Relaxed crystal structures

Cd5(BO3)3Cl (Cm), relaxed in r2SCAN:
{"group": "Cm", "cell": {"a": 8.206, "b": 16.061, "c": 3.489, "beta": 99.14}, "sites": [["Cd", "2a", 0, 0, 0], ["Cd", "4b", 0.072, 0.3716, 0.2552], ["Cd", "4b", 0.1981, 0.1755, 0.6023], ["B", "2a", 0.3319, 0, 0.6617], ["B", "4b", 0.3795, 0.3013, 0.0229], ["O", "2a", 0.1619, 0, 0.5637], ["O", "4b", 0.0181, 0.1479, 0.0371], ["O", "4b", 0.227, 0.3202, 0.8129], ["O", "4b", 0.3893, 0.2279, 0.2307], ["O", "4b", 0.41, 0.076, 0.707], ["Cl", "2a", 0.7615, 0, 0.3974]]}

Cd2B2O5 (C2), relaxed in r2SCAN:
{"group": "C2", "cell": {"a": 12.205, "b": 5.024, "c": 3.417, "beta": 90.77}, "sites": [["Cd", "4c", 0.154, 0, 0.2666], ["B", "4c", 0.0932, 0.5129, 0.8306], ["O", "2a", 0, 0.6316, 0], ["O", "4c", 0.1011, 0.2501, 0.7673], ["O", "4c", 0.1755, 0.6924, 0.7526]]}

CaCdB2O5 (P1), relaxed in r2SCAN:
{"group": "P1", "cell": {"a": 6.526, "b": 5.125, "c": 3.517, "alpha": 85.64, "beta": 91.14, "gamma": 62.5}, "sites": [["Cd", "1a", 0.312, 0.846, 0.267], ["Ca", "1a", 0.7239, 0.0501, 0.7474], ["B", "1a", 0.2478, 0.3969, 0.8378], ["B", "1a", 0.8731, 0.4876, 0.1892], ["O", "1a", 0.0386, 0.5579, 0.0045], ["O", "1a", 0.3229, 0.1201, 0.7426], ["O", "1a", 0.8978, 0.2082, 0.2312], ["O", "1a", 0.3877, 0.5282, 0.7955], ["O", "1a", 0.6987, 0.7377, 0.3007]]}

MgCdB2O5 (P1), relaxed in r2SCAN:
{"group": "P1", "cell": {"a": 6.503, "b": 5.021, "c": 3.194, "alpha": 86.63, "beta": 91.99, "gamma": 61.97}, "sites": [["Mg", "1a", 0.32, 0.84, 0.265], ["Cd", "1a", 0.7067, 0.0448, 0.7148], ["B", "1a", 0.2299, 0.3996, 0.8315], ["B", "1a", 0.8588, 0.4605, 0.1828], ["O", "1a", 0.0159, 0.5508, 0.0074], ["O", "1a", 0.317, 0.1095, 0.74], ["O", "1a", 0.9086, 0.1624, 0.2182], ["O", "1a", 0.3535, 0.5532, 0.7836], ["O", "1a", 0.6691, 0.6983, 0.3086]]}

Cd2B2O5 (Pnn2), relaxed in r2SCAN:
{"group": "Pnn2", "cell": {"a": 12.254, "b": 3.411, "c": 5.023}, "sites": [["Cd", "4c", 0.1544, 0.2597, 0], ["B", "4c", 0.0932, 0.8286, 0.5129], ["O", "2a", 0, 0, 0.6314], ["O", "4c", 0.1011, 0.7626, 0.2503], ["O", "4c", 0.1756, 0.7517, 0.6925]]}

Cd2B2O5 (Pc), relaxed in r2SCAN:
{"group": "Pn", "cell": {"a": 3.401, "b": 9.586, "c": 6.274, "beta": 93.31}, "sites": [["Cd", "2a", 0.75, 0.3793, 0.047], ["Cd", "2a", 0.2895, 0.0831, 0.2882], ["B", "2a", 0.6844, 0.3399, 0.498], ["B", "2a", 0.3384, 0.1826, 0.7737], ["O", "2a", 0.2883, 0.0605, 0.6613], ["O", "2a", 0.2252, 0.2025, 0.9746], ["O", "2a", 0.7722, 0.2446, 0.3465], ["O", "2a", 0.5284, 0.2989, 0.689], ["O", "2a", 0.7317, 0.4786, 0.4632]]}

MgCdB2O5 (Pc), relaxed in r2SCAN:
{"group": "Pn", "cell": {"a": 3.178, "b": 9.386, "c": 6.232, "beta": 93.22}, "sites": [["Cd", "2a", 0.75, 0.3857, 0.047], ["Mg", "2a", 0.2807, 0.0878, 0.2558], ["B", "2a", 0.6819, 0.3234, 0.4805], ["B", "2a", 0.3409, 0.1766, 0.7741], ["O", "2a", 0.2911, 0.0496, 0.6726], ["O", "2a", 0.239, 0.203, 0.9798], ["O", "2a", 0.7818, 0.2174, 0.3459], ["O", "2a", 0.5187, 0.2973, 0.6784], ["O", "2a", 0.7166, 0.4626, 0.4167]]}

MgCd3B4O10 (P1), relaxed in r2SCAN:
{"group": "P1", "cell": {"a": 3.308, "b": 9.497, "c": 6.159, "alpha": 90.55, "beta": 93.73, "gamma": 89.26}, "sites": [["Cd", "1a", 0.75, 0.381, 0.047], ["Mg", "1a", 0.2731, 0.093, 0.2741], ["B", "1a", 0.6786, 0.3339, 0.4878], ["B", "1a", 0.3352, 0.1803, 0.7624], ["O", "1a", 0.2835, 0.0648, 0.6307], ["O", "1a", 0.229, 0.1894, 0.9711], ["O", "1a", 0.755, 0.2314, 0.3393], ["O", "1a", 0.5221, 0.3017, 0.6866], ["O", "1a", 0.731, 0.4718, 0.4408], ["Cd", "1a", 0.2503, 0.6204, 0.5488], ["Cd", "1a", 0.7973, 0.927, 0.7917], ["B", "1a", 0.1828, 0.6665, 0.996], ["B", "1a", 0.8361, 0.8254, 0.282], ["O", "1a", 0.7988, 0.9535, 0.1824], ["O", "1a", 0.7168, 0.7976, 0.4825], ["O", "1a", 0.2918, 0.7637, 0.8518], ["O", "1a", 0.0153, 0.7056, 0.1879], ["O", "1a", 0.2188, 0.5264, 0.9475]]}

CaCdB2O5 (Pc), relaxed in r2SCAN:
{"group": "Pn", "cell": {"a": 3.486, "b": 9.622, "c": 6.201, "beta": 93.78}, "sites": [["Ca", "2a", 0.75, 0.3841, 0.047], ["Cd", "2a", 0.2913, 0.0788, 0.2857], ["B", "2a", 0.6893, 0.3313, 0.4896], ["B", "2a", 0.342, 0.1864, 0.7757], ["O", "2a", 0.2977, 0.0623, 0.6685], ["O", "2a", 0.2274, 0.2124, 0.9759], ["O", "2a", 0.7764, 0.2301, 0.3491], ["O", "2a", 0.5294, 0.3012, 0.6864], ["O", "2a", 0.7358, 0.4674, 0.4395]]}

CaCdB2O5 (P-1), relaxed in r2SCAN:
{"group": "P-1", "cell": {"a": 3.517, "b": 6.302, "c": 10.103, "alpha": 106.63, "beta": 91.2, "gamma": 92.21}, "sites": [["Ca", "2i", 0.7447, 0.2473, 0.3779], ["Cd", "2i", 0.2226, 0.3439, 0.0844], ["B", "2i", 0.676, 0.6702, 0.3338], ["B", "2i", 0.329, 0.8863, 0.1866], ["O", "2i", 0.2787, 0.7179, 0.0673], ["O", "2i", 0.2121, 0.0957, 0.2086], ["O", "2i", 0.7297, 0.4799, 0.2323], ["O", "2i", 0.5263, 0.8567, 0.304], ["O", "2i", 0.7489, 0.6821, 0.468]]}

CdZnB2O5 (Pc), relaxed in r2SCAN:
{"group": "Pn", "cell": {"a": 3.179, "b": 9.369, "c": 6.345, "beta": 93.39}, "sites": [["Cd", "2a", 0.75, 0.3885, 0.047], ["Zn", "2a", 0.2976, 0.085, 0.2295], ["B", "2a", 0.6762, 0.3224, 0.4733], ["B", "2a", 0.3529, 0.1782, 0.7701], ["O", "2a", 0.3111, 0.0483, 0.6767], ["O", "2a", 0.2403, 0.2091, 0.9694], ["O", "2a", 0.7637, 0.2181, 0.3345], ["O", "2a", 0.5273, 0.2964, 0.6705], ["O", "2a", 0.7181, 0.4625, 0.4138]]}
